Relaxed crystal structures

CrTa17N9 (Cm), relaxed in r2SCAN:
{"group": "Cm", "cell": {"a": 15.79, "b": 9.16, "c": 4.913, "beta": 90.36}, "sites": [["Cr", "2a", 0.1097, 0, 0.2505], ["Ta", "2a", 0.4444, 0, 0.247], ["Ta", "2a", 0.7771, 0, 0.247], ["Ta", "4b", 0.2763, 0.1668, 0.2439], ["Ta", "4b", 0.6113, 0.1686, 0.2474], ["Ta", "4b", 0.9453, 0.165, 0.2472], ["Ta", "2a", 0.2222, 0, 0.7398], ["Ta", "2a", 0.5558, 0, 0.7511], ["Ta", "2a", 0.8888, 0, 0.7543], ["Ta", "4b", 0.0577, 0.1653, 0.7599], ["Ta", "4b", 0.3889, 0.1665, 0.7532], ["Ta", "4b", 0.7228, 0.1663, 0.7543], ["N", "2a", 0.0033, 0, 0.0094], ["N", "2a", 0.3323, 0, -0.0005], ["N", "2a", 0.6661, 0, 0.0012], ["N", "4b", 0.0002, 0.3309, 0.5009], ["N", "4b", 0.3339, 0.3332, 0.4981], ["N", "4b", 0.665, 0.3341, 0.493]]}

Co3MnN4 (P-43m), relaxed in r2SCAN:
{"group": "P-43m", "cell": {"a": 4.246}, "sites": [["Mn", "1a", 0, 0, 0], ["Co", "3c", 0, 0.5, 0.5], ["N", "4e", 0.2449, 0.2449, 0.2449]]}

CrNb11N6 (Cm), relaxed in r2SCAN:
{"group": "Cm", "cell": {"a": 5.264, "b": 9.157, "c": 9.896, "beta": 90.73}, "sites": [["Cr", "2a", 0.3258, 0, 0.1266], ["Nb", "4b", 0.8303, 0.1666, 0.1249], ["Nb", "2a", 0.6634, 0, 0.3727], ["Nb", "4b", 0.1678, 0.1658, 0.3749], ["Nb", "2a", 0.333, 0, 0.625], ["Nb", "4b", 0.8333, 0.1672, 0.6241], ["Nb", "2a", 0.6683, 0, 0.8756], ["Nb", "4b", 0.1732, 0.1655, 0.8806], ["N", "2a", 0.0091, 0, 0.0063], ["N", "4b", 0.9917, 0.3358, 0.2445], ["N", "2a", -0.0015, 0, 0.4997], ["N", "4b", 0.0028, 0.3317, 0.7515]]}

MnV11N6 (Cm), relaxed in r2SCAN:
{"group": "Cm", "cell": {"a": 4.877, "b": 8.46, "c": 9.035, "beta": 89.84}, "sites": [["Mn", "2a", 0.3333, 0, 0.1207], ["V", "4b", 0.8315, 0.1697, 0.124], ["V", "2a", 0.6686, 0, 0.3761], ["V", "4b", 0.177, 0.1684, 0.3801], ["V", "2a", 0.3379, 0, 0.624], ["V", "4b", 0.8329, 0.1683, 0.6232], ["V", "2a", 0.6636, 0, 0.874], ["V", "4b", 0.1657, 0.1683, 0.8785], ["N", "2a", -0.0021, 0, 0.0018], ["N", "4b", 1.0021, 0.3311, 0.2511], ["N", "2a", 0.0026, 0, 0.5011], ["N", "4b", -0.0005, 0.3327, 0.7503]]}

CrHf7N4 (Pm), relaxed in PBEsol:
{"group": "Pm", "cell": {"a": 5.041, "b": 6.279, "c": 5.419, "beta": 91.63}, "sites": [["Cr", "1a", 0, 0, 0], ["Hf", "1a", 0.4667, 0, 0.3313], ["Hf", "1b", 0.459, 0.5, 0.3419], ["Hf", "1b", 0.9839, 0.5, 0.0004], ["Hf", "2c", 0.4868, 0.2463, 0.8414], ["Hf", "2c", 0.9672, 0.2464, 0.4967], ["N", "1a", 0.7405, 0, 0.6841], ["N", "1b", 0.7265, 0.5, 0.6691], ["N", "2c", 0.2158, 0.2416, 0.1602]]}

CrHf31N16 (Pm), relaxed in r2SCAN:
{"group": "Pm", "cell": {"a": 10.333, "b": 6.443, "c": 10.953, "beta": 90.2}, "sites": [["Cr", "1a", 0.1348, 0, 0.1604], ["Hf", "1a", 0.6332, 0, 0.1611], ["Hf", "1a", 0.1329, 0, 0.6611], ["Hf", "1a", 0.6344, 0, 0.6617], ["Hf", "1a", 0.3615, 0, 0.3353], ["Hf", "1a", 0.8623, 0, 0.3411], ["Hf", "1a", 0.3669, 0, 0.8358], ["Hf", "1a", 0.8687, 0, 0.84], ["Hf", "1b", 0.1336, 0.5, 0.1647], ["Hf", "1b", 0.6338, 0.5, 0.1604], ["Hf", "1b", 0.1332, 0.5, 0.6622], ["Hf", "1b", 0.6341, 0.5, 0.6616], ["Hf", "1b", 0.3644, 0.5, 0.3381], ["Hf", "1b", 0.8631, 0.5, 0.3401], ["Hf", "1b", 0.3656, 0.5, 0.8377], ["Hf", "1b", 0.8672, 0.5, 0.8404], ["Hf", "2c", 0.3809, 0.249, 0.0875], ["Hf", "2c", 0.8873, 0.2482, 0.0922], ["Hf", "2c", 0.3828, 0.2495, 0.5869], ["Hf", "2c", 0.8839, 0.2506, 0.5894], ["Hf", "2c", 0.1136, 0.2516, 0.4087], ["Hf", "2c", 0.6136, 0.2492, 0.411], ["Hf", "2c", 0.119, 0.2471, 0.9148], ["Hf", "2c", 0.6158, 0.2503, 0.9119], ["N", "1a", 0.0057, 0, 0.0075], ["N", "1a", 0.4985, 0, -0.0006], ["N", "1a", 0, 0, 0.4973], ["N", "1a", 0.4981, 0, 0.499], ["N", "1b", 0.0018, 0.5, 0.0035], ["N", "1b", 0.4985, 0.5, 0.0001], ["N", "1b", 0.0006, 0.5, 0.4993], ["N", "1b", 0.4985, 0.5, 0.4999], ["N", "2c", 0.2466, 0.2452, 0.2471], ["N", "2c", 0.7482, 0.2502, 0.25], ["N", "2c", 0.2494, 0.2499, 0.7491], ["N", "2c", 0.7509, 0.2493, 0.7514]]}

CrTa17N9 (Cm), relaxed in r2SCAN:
{"group": "Cm", "cell": {"a": 15.813, "b": 9.076, "c": 4.979, "beta": 89.92}, "sites": [["Cr", "2a", 0.1123, 0, 0.2564], ["Ta", "2a", 0.4447, 0, 0.2413], ["Ta", "2a", 0.7758, 0, 0.2507], ["Ta", "4b", 0.2767, 0.1682, 0.2378], ["Ta", "4b", 0.6113, 0.1695, 0.2498], ["Ta", "4b", 0.9463, 0.1591, 0.2472], ["Ta", "2a", 0.2221, 0, 0.7529], ["Ta", "2a", 0.5565, 0, 0.7505], ["Ta", "2a", 0.8851, 0, 0.7621], ["Ta", "4b", 0.0575, 0.1645, 0.7617], ["Ta", "4b", 0.3898, 0.1671, 0.7564], ["Ta", "4b", 0.7212, 0.165, 0.7529], ["N", "2a", 0.3328, 0, 0.4982], ["N", "2a", 0.3335, 0, -0.0014], ["N", "2a", 0.6655, 0, 0.0044], ["N", "4b", -0.0009, 0.3296, 0.5002], ["N", "4b", 0.3345, 0.3309, 0.4978], ["N", "4b", 0.6661, 0.3376, 0.495]]}
